Relaxed structures from a DFT study of the reaction Al* + Ga(CH3)3(g) → [1 Ga in Al's place]* + Al(CH3)3(g) at a top Al atom (originally bonded to 3 O) on bare α-Al2O3(0001)

They can include metastable forms and reference structures, such as a clean host or a free molecule. Learned potentials proposed many of the starting structures, and made any amorphous part.

A slab (Al55GaO84), relaxed in r2SCAN+rVV10 with the first 35 atoms held:
140
Lattice="12.5758 0 0 -6.2879 10.891 0 0 0 27.5" pbc="T T F"
Al 0.001 0 6
Al 8.085 1.556 6
Al 3.594 3.112 6
Al -0.897 4.668 6
Al 7.187 6.224 6
Al 2.696 7.78 6
Al -1.796 9.335 6
O 11.002 0.59 6.137
O 1.299 1.069 6.137
O 3.871 1.453 6.137
O 6.511 2.146 6.137
O 9.383 2.625 6.137
O -0.621 3.009 6.137
O 2.019 3.702 6.137
O 4.892 4.181 6.137
O 7.464 4.565 6.137
O -2.472 5.258 6.137
O 0.401 5.737 6.137
O 2.972 6.121 6.137
O 5.612 6.814 6.137
O -4.091 7.293 6.137
O -1.519 7.677 6.137
O 1.121 8.369 6.137
O 3.994 8.848 6.137
O 6.565 9.233 6.137
O -3.37 9.925 6.137
O -0.498 10.404 6.137
O 2.074 10.789 6.137
Al 5.391 1.038 7.002
Al 0.899 2.594 7.002
Al 8.984 4.149 7.002
Al 4.492 5.705 7.002
Al 0.001 7.261 7.002
Al -4.491 8.817 7.002
Al 3.594 10.373 7.002
Al 2.696 0.519 7.283
Al 10.78 2.075 7.284
Al 6.289 3.631 7.284
Al 1.798 5.186 7.283
Al -2.694 6.742 7.284
Al 5.391 8.298 7.283
Al 0.899 9.854 7.283
O 4.277 0.062 8.28
O 6.792 0.561 8.28
O 9.593 0.935 8.282
O -0.214 1.618 8.28
O 2.301 2.117 8.28
O 5.102 2.49 8.28
O 7.87 3.175 8.284
O 10.384 3.672 8.284
O 0.611 4.046 8.281
O 3.379 4.73 8.28
O 5.895 5.229 8.282
O 8.697 5.601 8.285
O -1.113 6.285 8.282
O 1.402 6.784 8.281
O 4.204 7.157 8.28
O 6.972 7.841 8.28
O -3.089 8.34 8.28
O -0.287 8.712 8.28
O 2.48 9.397 8.281
O 4.995 9.896 8.28
O -4.779 10.269 8.28
Al 0.001 0 9.174
Al 8.084 1.557 9.175
Al 3.594 3.112 9.174
Al -0.897 4.666 9.175
Al 7.188 6.224 9.176
Al 2.696 7.779 9.175
Al -1.795 9.336 9.174
Al 5.389 1.037 9.583
Al 0.9 2.592 9.583
Al 8.984 4.15 9.595
Al 4.492 5.706 9.582
Al 0.001 7.261 9.582
Al -4.49 8.818 9.582
Al 3.594 10.372 9.582
O 8.373 0.103 10.477
O 11.175 0.476 10.476
O 1.115 0.974 10.475
O 3.88 1.661 10.475
O 6.683 2.032 10.476
O 9.197 2.531 10.488
O -0.608 3.215 10.477
O 2.194 3.59 10.475
O 4.707 4.088 10.476
O 7.476 4.773 10.488
O -2.298 5.143 10.489
O 0.217 5.644 10.477
O 2.983 6.329 10.476
O 5.785 6.701 10.477
O 8.301 7.201 10.477
O -1.506 7.883 10.476
O 1.295 8.256 10.476
O 3.809 8.755 10.476
O 6.575 9.44 10.474
O -3.196 9.814 10.475
O -0.682 10.309 10.474
Al 2.696 0.519 11.474
Al 10.784 2.068 11.473
Al 6.281 3.631 11.473
Al 1.801 5.188 11.474
Al -2.69 6.749 11.473
Al 5.388 8.301 11.473
Al 0.898 9.851 11.474
Al 8.085 1.547 11.754
Al 3.588 3.112 11.754
Al -0.889 4.672 11.754
Al 7.179 6.229 11.754
Al 2.696 7.78 11.756
Al -1.793 9.341 11.755
Al -6.284 10.887 11.755
O 6.962 0.44 12.618
O 9.604 1.142 12.625
O -0.394 1.516 12.62
O 2.47 2.004 12.62
O 5.103 2.696 12.62
O 7.636 3.041 12.648
O -1.958 3.536 12.649
O 0.631 4.253 12.618
O 3.196 4.638 12.62
O 6.069 5.116 12.625
O 8.697 5.871 12.648
O -1.298 6.191 12.625
O 1.575 6.672 12.621
O 4.215 7.363 12.622
O 6.782 7.755 12.618
O -2.91 8.236 12.62
O -0.275 8.918 12.62
O 2.297 9.304 12.621
O 5.167 9.784 12.62
O -4.764 10.472 12.62
O -2.194 10.864 12.62
Al 5.392 1.041 12.765
Al 0.896 2.593 12.765
Ga 8.984 4.149 12.824
Al 4.494 5.705 12.767
Al 0 7.26 12.764
Al -4.489 8.814 12.764
Al 3.593 10.374 12.765
